Relaxed structures from a DFT study of interstitial H near the interface of SiO2 on Si(001) (model 3)

They can include metastable forms and reference structures, such as a clean host or a free molecule. Learned potentials proposed many of the starting structures, and made any amorphous part.

A periodic cell (H13O138Si266, charge +1), relaxed in HSE06:
417
Lattice="10.8886 10.8886 0 -10.8886 10.8886 0 0.5359 0.1607 30.0152" pbc="T T T"
O -8.071 8.192 0.175
O 2.818 8.188 0.175
O -2.566 2.707 0.271
O -2.569 13.597 0.272
Si 1.663 7.097 0.616
Si -6.952 9.313 0.641
Si 3.936 9.311 0.638
Si -6.481 15.001 0.634
Si 4.403 15.005 0.632
Si 1.664 17.988 0.616
Si -1.745 9.105 0.749
Si -9.599 12.164 0.721
Si 1.286 12.167 0.717
Si -1.451 3.775 0.848
Si -3.433 7.378 0.787
Si -3.639 12.451 0.782
Si 7.252 12.451 0.779
Si -1.453 14.664 0.849
Si -3.428 18.265 0.793
Si -1.738 19.992 0.756
Si 2.831 5.414 1.86
Si 2.83 16.307 1.861
Si -2.563 5.52 1.984
Si -5.307 8.209 1.958
Si 0.084 8.205 1.97
Si 5.581 8.207 1.956
Si -8.06 10.916 1.985
Si 2.825 10.916 1.977
Si -2.566 16.404 1.992
Si 0.094 19.096 1.98
Si -2.585 10.845 2.105
Si 8.307 10.846 2.105
Si -5.217 13.656 2.062
Si 5.672 13.658 2.054
Si 0.057 2.616 2.182
Si 0.055 13.506 2.181
Si 1.497 4.087 3.325
Si -6.663 6.766 3.271
Si 4.224 6.764 3.269
Si 1.44 9.57 3.34
Si -6.661 12.273 3.334
Si 4.221 12.28 3.322
Si 1.494 14.978 3.323
Si -3.915 4.17 3.395
Si -1.171 6.79 3.384
Si -9.431 9.565 3.356
Si -4.044 9.568 3.414
Si 6.843 9.57 3.409
Si -3.914 15.051 3.406
Si -1.167 17.676 3.382
Si -1.255 12.16 3.519
Si 9.638 12.157 3.522
Si 2.828 8.148 4.618
Si -8.031 8.155 4.645
Si -2.592 2.753 4.744
Si 0.169 5.432 4.739
Si -5.329 5.475 4.728
Si -2.607 8.168 4.694
Si -8.029 13.627 4.699
Si 2.856 13.629 4.696
Si 0.168 16.322 4.741
Si -5.333 16.358 4.732
Si -2.608 19.057 4.684
Si -10.738 10.849 4.822
Si 0.139 10.847 4.817
Si -5.354 10.932 4.768
Si 5.528 10.938 4.753
Si -2.599 13.626 4.76
Si 4.13 9.538 6.017
Si -1.206 4.079 6.096
Si -3.957 6.826 6.083
Si 1.52 6.814 6.068
Si -6.708 9.519 6.063
Si -1.259 9.496 6.111
Si -9.381 12.265 6.095
Si -3.97 12.28 6.112
Si 1.493 12.271 6.084
Si 6.904 12.309 6.083
Si -6.677 14.983 6.082
Si -1.208 14.966 6.094
Si 4.208 14.99 6.072
Si -3.952 17.718 6.076
Si 1.527 17.7 6.066
Si -1.253 20.373 6.103
Si -2.587 5.446 7.425
Si 0.128 8.143 7.434
Si -5.326 8.188 7.438
Si 5.489 8.176 7.369
Si -8.041 10.886 7.44
Si 2.822 10.889 7.435
Si 8.322 10.951 7.403
Si -2.6 16.322 7.428
Si 0.147 19.04 7.437
Si 0.145 2.723 7.463
Si 2.865 5.458 7.45
Si -2.603 10.897 7.454
Si -5.324 13.633 7.455
Si 0.133 13.605 7.466
Si 5.563 13.65 7.453
Si 2.867 16.348 7.453
Si 6.688 9.779 8.588
Si 1.508 4.085 8.809
Si -1.221 6.785 8.791
Si 4.215 6.825 8.829
Si -3.977 9.549 8.808
Si 1.465 9.524 8.793
Si -1.237 12.245 8.827
Si -6.684 12.26 8.784
Si 4.174 12.286 8.762
Si 9.659 12.267 8.837
Si -3.94 14.97 8.811
Si 1.518 14.956 8.798
Si 6.945 14.991 8.805
Si -1.153 17.606 8.764
Si 4.225 17.709 8.821
Si 1.488 20.411 8.798
H 7.463 8.663 9.418
Si -2.601 8.151 10.117
Si 0.136 5.428 10.155
Si 2.826 8.184 10.171
Si -5.34 10.93 10.156
Si 0.125 10.872 10.175
Si 5.489 10.989 10.189
Si -8.013 13.615 10.164
Si -2.599 13.61 10.195
Si 2.866 13.617 10.176
Si 8.288 13.634 10.189
Si -5.288 16.335 10.163
Si 0.172 16.277 10.177
Si 5.599 16.346 10.173
Si 2.847 19.071 10.177
Si 0.146 21.771 10.161
Si -2.368 18.808 10.343
Si -1.213 4.094 11.542
Si -3.925 6.814 11.528
Si 1.497 6.77 11.519
Si -1.266 9.492 11.487
Si 9.673 9.535 11.536
Si -6.697 9.586 11.519
Si 4.177 9.572 11.519
Si -9.365 12.244 11.513
Si 1.519 12.229 11.511
Si -4.012 12.282 11.548
Si 6.885 12.305 11.548
Si -6.642 14.974 11.531
Si -1.209 14.956 11.548
Si 4.25 14.976 11.529
Si 1.514 17.657 11.522
Si -3.942 17.628 11.6
Si 0.168 2.706 12.847
Si 0.069 8.09 12.83
Si -5.311 8.218 12.811
Si 5.579 8.222 12.818
Si -2.674 10.835 12.806
Si 8.2 10.844 12.815
Si 2.908 5.445 12.885
Si -2.57 5.454 12.916
Si -8.037 10.92 12.942
Si 2.849 10.918 12.948
Si 0.175 13.579 12.86
Si 2.916 16.33 12.896
Si 0.093 18.965 12.855
Si -5.328 13.659 12.987
Si 5.558 13.668 12.991
Si -2.552 16.291 12.961
Si 1.433 9.432 14.128
Si -1.288 12.19 14.063
Si 9.603 12.201 14.056
Si 1.449 20.327 14.14
Si 1.561 4.047 14.215
Si 4.278 6.882 14.198
Si -4.005 9.52 14.247
Si 1.564 14.931 14.219
Si 4.284 17.775 14.201
Si -1.23 6.791 14.321
Si 6.884 9.519 14.257
Si 6.969 15.05 14.339
Si -1.226 17.672 14.337
Si -6.692 12.293 14.375
Si 4.198 12.294 14.375
Si -3.927 15.02 14.366
Si -0.005 10.748 15.388
Si 10.882 10.752 15.381
Si 2.819 8.169 15.517
Si -2.502 13.543 15.532
Si 8.381 13.559 15.514
Si 2.828 19.057 15.526
Si 0.215 5.387 15.569
Si -2.639 8.185 15.638
Si 8.25 8.183 15.644
Si 0.223 16.269 15.58
Si -5.122 5.762 15.654
Si 5.763 5.759 15.651
Si -5.306 10.898 15.668
Si 5.58 10.9 15.671
Si 3.034 2.966 15.751
Si 3.039 13.855 15.756
O 1.05 0.891 16.091
O 1.057 11.773 16.096
Si -0.781 3.65 16.759
Si -0.776 14.533 16.77
Si 4.211 4.624 16.857
Si 1.786 6.554 16.877
Si -6.877 9.631 16.888
Si 4.006 9.627 16.883
Si -1.494 9.747 16.896
Si 9.396 9.753 16.893
Si -3.623 12.03 16.92
Si 7.267 12.041 16.909
Si 4.216 15.515 16.861
Si 1.79 17.445 16.883
Si 0.813 2.014 17.236
O 2.329 2.605 17.239
Si 0.82 12.896 17.24
O 2.335 13.489 17.243
Si -3.978 7.128 17.263
Si 6.903 7.127 17.262
O 3.006 5.601 17.409
O -2.547 10.895 17.423
O 8.345 10.907 17.411
O 3.009 16.49 17.413
H -7.797 10.566 17.59
H 3.09 10.565 17.586
H -1.202 4.046 18.113
O -5.874 14.889 18.122
H -1.189 14.93 18.127
O 5.015 14.893 18.13
O 1.06 7.199 18.179
O -0.901 8.98 18.213
O -4.141 12.887 18.205
O 6.753 12.895 18.196
O 1.058 18.09 18.181
O -0.9 19.875 18.21
Si -5.511 8.538 18.391
Si 5.37 8.538 18.39
O 0.291 1.235 18.55
O 0.298 12.118 18.555
O -3.34 4.453 18.902
Si -0.275 7.671 18.943
Si -4.585 14.29 18.875
Si 6.307 14.292 18.877
O -3.341 15.34 18.894
O -1.34 17.329 18.943
Si -0.278 18.563 18.941
O -1.334 6.435 18.951
Si -2.905 6.013 19.137
Si -2.908 16.9 19.133
O -4.903 9.818 19.238
O 5.978 9.819 19.236
O -6.118 7.519 19.531
O 4.766 7.518 19.531
Si 0.025 1.238 20.141
Si 0.029 12.124 20.145
O 0.161 8.127 20.429
O -5.058 14.008 20.374
O 5.836 13.997 20.374
O 0.154 19.017 20.428
O -1.556 12.063 20.516
O 9.328 12.065 20.514
O 0.667 2.598 20.688
O -3.17 6.304 20.723
Si -5.234 10.396 20.722
Si 5.651 10.396 20.722
O -10.192 10.769 20.73
O 0.701 10.768 20.737
O 0.67 13.486 20.69
O -3.17 17.187 20.72
O -6.218 11.672 20.752
O 4.664 11.669 20.757
O -7.637 13.833 21.023
O 3.255 13.838 21.021
Si -6.321 7.666 21.139
Si 4.566 7.663 21.139
Si -6.173 13.219 21.229
Si 4.716 13.217 21.23
O 1.596 4.952 21.425
Si 0.049 9.43 21.38
O -3.845 10.878 21.363
O 7.041 10.878 21.358
O 1.596 15.843 21.424
Si 0.045 20.322 21.378
O 3.047 7.248 21.485
O -5.97 9.2 21.536
O 4.919 9.197 21.537
O 3.047 18.138 21.482
Si 1.783 3.334 21.583
O -1.531 9.698 21.625
O 9.355 9.701 21.626
Si -2.29 11.124 21.628
Si 8.595 11.127 21.626
Si 1.786 14.225 21.582
O -5.356 6.693 21.981
O 5.534 6.69 21.978
Si -3.87 6.103 22.177
Si -3.869 16.989 22.176
Si 2.337 6.068 22.331
Si 2.337 16.959 22.329
O -3.919 4.548 22.641
O -3.917 15.436 22.642
O 0.785 9.159 22.779
O -5.669 13.392 22.758
O 5.219 13.392 22.759
O 0.784 20.052 22.776
O 1.524 2.805 23.082
O 3.48 5.25 23.129
O -2.14 11.816 23.069
O 8.744 11.819 23.067
O 1.531 13.697 23.082
O 3.479 16.14 23.127
O 1.352 6.7 23.435
O -3.15 6.942 23.361
O 1.353 17.593 23.432
O -3.147 17.831 23.356
Si -4.688 14.37 23.598
Si 6.199 14.372 23.598
H 1.957 3.224 23.829
H 1.962 14.12 23.829
Si 0.672 8.066 23.958
Si 0.672 18.958 23.955
O -0.857 7.743 24.272
O -0.857 18.634 24.27
O -3.675 13.437 24.436
O 7.212 13.44 24.437
Si -2.795 12.084 24.51
Si 8.09 12.085 24.51
Si 3.921 5.104 24.663
Si -2.295 7.211 24.707
O -5.563 15.21 24.669
O 5.323 15.212 24.668
Si 3.921 15.997 24.661
Si -2.294 18.102 24.703
O -3.704 10.8 24.945
O 7.181 10.801 24.942
O 2.736 4.208 25.321
O 4.067 6.551 25.347
O 1.367 8.631 25.282
O 2.734 15.105 25.323
O 4.068 17.445 25.341
O 1.368 19.524 25.278
O -2.151 5.816 25.531
O -1.57 12.325 25.534
O 9.317 12.324 25.533
O -2.151 16.707 25.528
O -2.935 8.36 25.662
O 7.952 8.362 25.657
O -5.447 8.818 25.743
O 5.441 8.815 25.744
Si -4.004 9.547 25.934
Si 6.883 9.547 25.931
H -8.047 10.6 25.881
H 2.842 10.597 25.88
O 0.762 2.678 26.174
O 0.761 13.573 26.173
Si -6.343 7.648 26.435
Si 4.545 7.645 26.438
Si -8.738 9.435 26.441
Si 2.15 9.433 26.442
Si -0.731 2.228 26.65
Si 2.036 3.559 26.622
Si -0.73 13.12 26.65
Si 2.036 14.451 26.623
O -1.523 3.606 26.996
Si -1.909 5.184 27
O -1.525 14.498 26.994
Si -1.909 16.076 26.997
O -7.644 8.384 27.057
O 3.244 8.383 27.059
O -7.757 13.507 27.34
O 3.132 13.506 27.334
O -3.963 10.169 27.439
O 6.925 10.17 27.435
O -5.572 15.026 27.435
O 5.315 15.026 27.434
O -5.491 6.82 27.549
O 1.628 4.763 27.607
O 5.395 6.82 27.554
O 1.1 9.952 27.564
O 1.632 15.65 27.616
O 1.1 20.839 27.564
O -0.698 6.019 27.71
O -0.694 16.91 27.704
O -3.276 5.364 27.837
O -5.515 12.325 27.763
O 5.375 12.326 27.77
O -3.274 16.258 27.835
O -0.533 12.07 27.877
O 10.352 12.065 27.876
Si -6.311 13.703 28.022
Si 4.575 13.704 28.022
Si -4.856 16.325 28.11
Si 6.031 16.325 28.108
Si -4.733 11.11 28.505
Si 6.157 11.108 28.505
Si 0.583 5.517 28.571
Si 0.136 10.762 28.575
Si 11.027 10.76 28.577
Si 0.582 16.409 28.572
O -0.968 9.74 29.192
O 9.926 9.736 29.198
O 1.39 6.707 29.307
O -5.783 10.188 29.327
O 5.109 10.183 29.325
O 1.386 17.6 29.31
H -3.186 7.288 29.374
H -3.178 18.176 29.38
O -3.676 11.81 29.5
O 7.217 11.804 29.5
O 0.022 4.452 29.639
O -6.479 14.008 29.606
O 4.399 14.014 29.605
O 0.013 15.349 29.639
H 2.367 13.261 29.748
O -5.108 16.234 29.717
O 5.775 16.238 29.714
H 2.373 2.37 29.753
O -9.935 11.229 29.89
O 0.949 11.228 29.891

A periodic cell (H13O138Si266, net moment 1 μB), relaxed in HSE06:
417
Lattice="10.8886 10.8886 0 -10.8886 10.8886 0 0.5359 0.1607 30.0152" pbc="T T T"
O -8.074 8.194 0.175
O 2.816 8.191 0.172
O -2.567 2.708 0.269
O -2.572 13.598 0.273
Si 1.661 7.1 0.619
Si -6.955 9.314 0.645
Si 3.934 9.312 0.642
Si -6.483 15.005 0.64
Si 4.401 15.006 0.636
Si 1.662 17.99 0.623
Si -1.75 9.109 0.746
Si -9.597 12.167 0.725
Si 1.286 12.17 0.719
Si -1.454 3.777 0.848
Si -3.439 7.387 0.781
Si -3.641 12.453 0.787
Si 7.25 12.453 0.784
Si -3.429 18.267 0.799
Si -1.74 19.995 0.763
Si -1.457 14.666 0.853
Si 2.829 5.417 1.863
Si 2.829 16.308 1.865
Si -2.568 5.529 1.974
Si -5.31 8.211 1.96
Si 0.079 8.21 1.967
Si 5.579 8.21 1.961
Si -8.063 10.917 1.989
Si 2.823 10.919 1.978
Si -2.567 16.406 1.997
Si 0.091 19.097 1.986
Si -2.587 10.847 2.107
Si 8.303 10.849 2.11
Si -5.218 13.657 2.067
Si 5.669 13.66 2.056
Si 0.055 2.619 2.182
Si 0.054 13.509 2.183
Si 1.495 4.089 3.327
Si -6.666 6.77 3.275
Si 4.221 6.767 3.273
Si 1.433 9.571 3.335
Si -6.664 12.274 3.338
Si 4.222 12.278 3.327
Si 1.493 14.979 3.328
Si -3.917 4.184 3.383
Si -1.174 6.792 3.381
Si -9.437 9.569 3.362
Si -4.045 9.569 3.417
Si 6.839 9.574 3.415
Si -3.916 15.054 3.412
Si -1.171 17.68 3.391
Si -1.256 12.161 3.522
Si 9.633 12.164 3.525
Si -8.037 8.157 4.649
Si 2.822 8.156 4.615
Si -2.601 2.77 4.732
Si 0.165 5.434 4.739
Si -5.331 5.476 4.728
Si -2.608 8.169 4.695
Si -8.033 13.628 4.704
Si 2.856 13.629 4.7
Si 0.167 16.323 4.747
Si -5.333 16.364 4.737
Si -2.611 19.06 4.695
Si 0.14 10.849 4.818
Si -5.355 10.932 4.772
Si 5.526 10.939 4.763
Si -2.599 13.628 4.763
Si 0.14 21.739 4.827
Si 4.134 9.528 6.022
Si -1.209 4.079 6.093
Si -3.958 6.826 6.084
Si 1.52 6.815 6.065
Si -6.711 9.52 6.067
Si -1.258 9.497 6.112
Si -9.386 12.264 6.098
Si -3.972 12.281 6.114
Si 1.496 12.267 6.09
Si 6.907 12.322 6.073
Si -6.678 14.985 6.084
Si -1.209 14.966 6.1
Si 4.208 14.992 6.076
Si -3.956 17.72 6.088
Si 1.521 17.704 6.072
Si -1.262 20.381 6.115
Si -2.589 5.443 7.426
Si 0.13 8.143 7.435
Si -5.328 8.187 7.439
Si 5.492 8.188 7.374
Si -8.048 10.884 7.444
Si 2.831 10.888 7.437
Si 8.294 10.966 7.389
Si -2.594 16.327 7.432
Si 0.133 19.037 7.443
Si 0.138 2.72 7.465
Si 2.864 5.461 7.452
Si -2.602 10.897 7.455
Si -5.324 13.636 7.459
Si 0.137 13.606 7.468
Si 5.56 13.645 7.453
Si 2.863 16.348 7.453
Si 6.644 9.826 8.542
Si 1.507 4.082 8.805
Si -1.22 6.783 8.789
Si 4.223 6.825 8.825
Si -3.977 9.548 8.808
Si 1.469 9.524 8.792
Si -1.235 12.247 8.827
Si -6.685 12.258 8.783
Si 4.169 12.291 8.771
Si 9.651 12.252 8.83
Si -3.939 14.975 8.812
Si 1.518 14.958 8.804
Si 6.943 14.987 8.803
Si -1.152 17.6 8.781
Si 4.223 17.708 8.821
Si 1.479 20.407 8.8
H 7.566 8.798 9.441
Si -2.6 8.149 10.116
Si 0.137 5.425 10.154
Si 2.834 8.184 10.169
Si -5.341 10.929 10.157
Si 0.128 10.873 10.173
Si 5.481 10.996 10.167
Si -8.015 13.611 10.166
Si -2.597 13.612 10.195
Si 2.862 13.623 10.169
Si 8.286 13.624 10.185
Si -5.286 16.338 10.167
Si 0.171 16.277 10.168
Si 5.598 16.343 10.171
Si 2.843 19.067 10.178
Si 0.131 21.759 10.166
Si -2.353 18.783 10.354
Si -1.214 4.086 11.535
Si -3.926 6.812 11.525
Si 1.501 6.77 11.513
Si -1.263 9.492 11.485
Si -6.698 9.583 11.517
Si 4.188 9.576 11.512
Si -9.37 12.233 11.507
Si 1.52 12.233 11.508
Si -4.011 12.282 11.547
Si 6.882 12.288 11.54
Si -6.638 14.97 11.527
Si -1.209 14.962 11.546
Si 4.249 14.973 11.527
Si 1.511 17.652 11.522
Si -1.202 20.387 11.545
Si -3.927 17.625 11.595
Si 0.168 2.699 12.843
Si 0.072 8.088 12.825
Si -5.312 8.216 12.809
Si 5.584 8.215 12.804
Si -2.672 10.835 12.805
Si 8.211 10.829 12.799
Si -2.569 5.448 12.91
Si 2.911 5.442 12.881
Si -8.037 10.915 12.943
Si 2.852 10.915 12.939
Si 0.173 13.58 12.854
Si 2.918 16.328 12.892
Si 0.106 18.965 12.865
Si -5.326 13.657 12.988
Si 5.562 13.661 12.981
Si -2.559 16.29 12.959
Si 9.604 12.189 14.049
Si 1.436 9.431 14.123
Si -1.285 12.189 14.062
Si 1.561 4.043 14.208
Si 4.283 6.881 14.191
Si -4.003 9.518 14.245
Si 6.887 9.513 14.244
Si 1.565 14.929 14.216
Si 4.286 17.771 14.201
Si 1.463 20.316 14.151
Si -1.229 6.787 14.314
Si 6.969 15.044 14.332
Si -1.224 17.667 14.331
Si -6.692 12.29 14.373
Si 4.2 12.291 14.368
Si -3.92 15.013 14.369
Si -0.004 10.743 15.384
Si 10.888 10.745 15.378
Si 2.822 8.166 15.512
Si -2.5 13.536 15.536
Si 8.383 13.552 15.504
Si 2.84 19.054 15.538
Si 0.218 5.385 15.562
Si -5.12 5.755 15.65
Si 5.764 5.754 15.647
Si -2.637 8.181 15.633
Si 8.252 8.178 15.637
Si 0.224 16.268 15.579
Si 3.034 2.964 15.746
Si -5.303 10.897 15.667
Si 5.585 10.895 15.661
Si 3.041 13.85 15.75
O 1.049 0.885 16.1
O 1.057 11.763 16.103
Si -0.783 3.649 16.75
Si -0.773 14.53 16.769
Si 4.21 4.622 16.852
Si 1.787 6.552 16.871
Si -6.865 9.629 16.894
Si 4.01 9.626 16.876
Si -1.494 9.742 16.892
Si 9.396 9.748 16.884
Si -3.619 12.025 16.921
Si 7.269 12.036 16.902
Si 4.217 15.509 16.857
Si 1.794 17.439 16.884
Si 0.811 2.016 17.232
O 2.327 2.607 17.237
Si 0.822 12.894 17.237
O 2.339 13.483 17.241
Si -3.976 7.123 17.258
Si 6.903 7.125 17.256
O 3.005 5.598 17.408
O -2.548 10.886 17.429
O 8.347 10.903 17.41
O 3.012 16.482 17.417
H -7.783 10.561 17.604
H 3.097 10.562 17.587
H -1.204 4.046 18.105
O -5.877 14.884 18.12
H -1.182 14.922 18.129
O 5.017 14.888 18.129
O 1.061 7.193 18.177
O -0.9 8.976 18.212
O -4.139 12.882 18.208
O 6.756 12.889 18.194
O 1.061 18.081 18.186
O -0.898 19.872 18.206
Si -5.5 8.536 18.393
Si 5.372 8.535 18.384
O 0.291 1.247 18.555
O 0.303 12.122 18.558
O -3.338 4.449 18.905
Si -0.273 7.666 18.939
Si -4.586 14.287 18.87
Si 6.309 14.286 18.872
O -3.343 15.338 18.896
O -1.34 17.326 18.945
Si -0.278 18.559 18.935
O -1.333 6.431 18.955
Si -2.906 6.011 19.132
Si -2.911 16.899 19.126
O -4.889 9.811 19.249
O 5.979 9.814 19.238
O -6.11 7.518 19.535
O 4.763 7.519 19.529
Si 0.021 1.24 20.142
Si 0.03 12.123 20.145
O 0.162 8.123 20.426
O -5.06 14.006 20.371
O 5.838 13.992 20.371
O 0.15 19.014 20.425
O -1.556 12.061 20.518
O 9.324 12.065 20.515
O 0.661 2.596 20.704
O -3.172 6.302 20.721
Si -5.23 10.394 20.726
Si 5.649 10.393 20.72
O -10.197 10.768 20.728
O 0.7 10.766 20.737
O 0.669 13.482 20.7
O -3.172 17.188 20.717
O -6.216 11.669 20.754
O 4.662 11.667 20.758
O -7.639 13.828 21.024
O 3.256 13.837 21.021
Si -6.318 7.665 21.14
Si 4.565 7.663 21.135
Si -6.172 13.217 21.226
Si 4.718 13.215 21.227
O 1.596 4.95 21.429
Si 0.048 9.426 21.375
O -3.845 10.88 21.374
O 7.037 10.877 21.362
O 1.596 15.842 21.423
Si 0.041 20.319 21.373
O 3.046 7.247 21.486
O -5.969 9.199 21.542
O 4.916 9.196 21.538
O 3.049 18.138 21.482
Si 1.784 3.331 21.588
O -1.532 9.694 21.623
O 9.351 9.7 21.626
Si -2.287 11.122 21.629
Si 8.592 11.126 21.626
Si 1.788 14.224 21.584
O -5.355 6.693 21.987
O 5.532 6.689 21.977
Si -3.869 6.103 22.175
Si -3.87 16.991 22.17
Si 2.337 6.067 22.333
Si 2.337 16.959 22.327
O -3.918 4.548 22.642
O -3.918 15.437 22.639
O 0.784 9.156 22.776
O -5.67 13.392 22.756
O 5.219 13.392 22.756
O 0.782 20.051 22.772
O 1.533 2.809 23.09
O 3.481 5.25 23.131
O -2.132 11.81 23.072
O 8.742 11.818 23.067
O 1.537 13.702 23.087
O 3.479 16.14 23.127
O 1.353 6.699 23.437
O -3.146 6.942 23.358
O 1.352 17.593 23.429
O -3.15 17.831 23.354
Si -4.687 14.37 23.594
Si 6.199 14.371 23.596
H 1.97 3.23 23.834
H 1.97 14.128 23.831
Si 0.672 8.066 23.957
Si 0.67 18.958 23.951
O -0.856 7.743 24.275
O -0.858 18.634 24.267
O -3.673 13.437 24.429
O 7.211 13.44 24.437
Si -2.793 12.084 24.509
Si 8.09 12.086 24.51
Si 3.924 5.104 24.664
Si -2.295 7.212 24.707
O -5.561 15.209 24.668
O 5.322 15.21 24.667
Si 3.921 15.999 24.66
Si -2.296 18.103 24.701
O -3.702 10.802 24.946
O 7.181 10.803 24.944
O 2.739 4.209 25.324
O 4.071 6.552 25.346
O 1.369 8.635 25.278
O 2.733 15.112 25.325
O 4.072 17.448 25.337
O 1.366 19.525 25.274
O -2.152 5.817 25.53
O -1.568 12.33 25.532
O 9.319 12.327 25.53
O -2.151 16.709 25.527
O -2.937 8.361 25.66
O 7.951 8.364 25.655
O -5.448 8.822 25.745
O 5.44 8.816 25.746
Si 6.882 9.55 25.934
Si -4.004 9.55 25.937
H -8.049 10.599 25.88
H 2.844 10.598 25.88
O 0.762 2.681 26.175
O 0.762 13.578 26.171
Si -6.343 7.649 26.435
Si 4.545 7.646 26.439
Si -8.742 9.434 26.44
Si 2.15 9.435 26.442
Si 2.037 3.561 26.626
Si -0.729 13.124 26.649
Si 2.036 14.456 26.625
Si -0.731 2.229 26.651
O -1.525 3.607 26.992
Si -1.909 5.186 27
O -1.526 14.501 26.99
Si -1.909 16.08 26.998
O -7.648 8.383 27.053
O 3.242 8.383 27.056
O -7.757 13.509 27.341
O 3.134 13.509 27.329
O -3.965 10.173 27.44
O 6.924 10.173 27.436
O -5.572 15.028 27.435
O 5.317 15.027 27.431
O -5.493 6.82 27.547
O 1.63 4.767 27.608
O 5.395 6.821 27.555
O 1.097 9.956 27.56
O 1.63 15.653 27.618
O 1.094 20.838 27.56
O -0.695 6.02 27.705
O -0.693 16.913 27.701
O -3.276 5.367 27.835
O -5.516 12.326 27.764
O 5.372 12.327 27.77
O -3.276 16.26 27.833
O -0.533 12.074 27.873
O 10.351 12.064 27.874
Si -6.311 13.706 28.026
Si 4.575 13.707 28.023
Si -4.856 16.326 28.113
Si 6.031 16.326 28.11
Si -4.735 11.112 28.51
Si 6.156 11.11 28.51
Si 0.582 5.519 28.573
Si 0.136 10.766 28.575
Si 11.027 10.761 28.579
Si 0.58 16.412 28.576
O -0.971 9.746 29.187
O 9.927 9.738 29.202
O 1.389 6.709 29.307
O -5.786 10.188 29.327
O 5.107 10.182 29.325
O 1.385 17.602 29.313
H -3.196 7.302 29.368
H -3.177 18.177 29.384
O -3.677 11.813 29.501
O 7.216 11.808 29.499
O 0.016 4.451 29.633
O -6.48 14.012 29.608
O 4.394 14.021 29.602
O 0.005 15.349 29.636
H 2.364 13.265 29.747
O -5.108 16.235 29.717
O 5.773 16.239 29.713
H 2.38 2.371 29.758
O -9.929 11.233 29.883
O 0.951 11.233 29.886
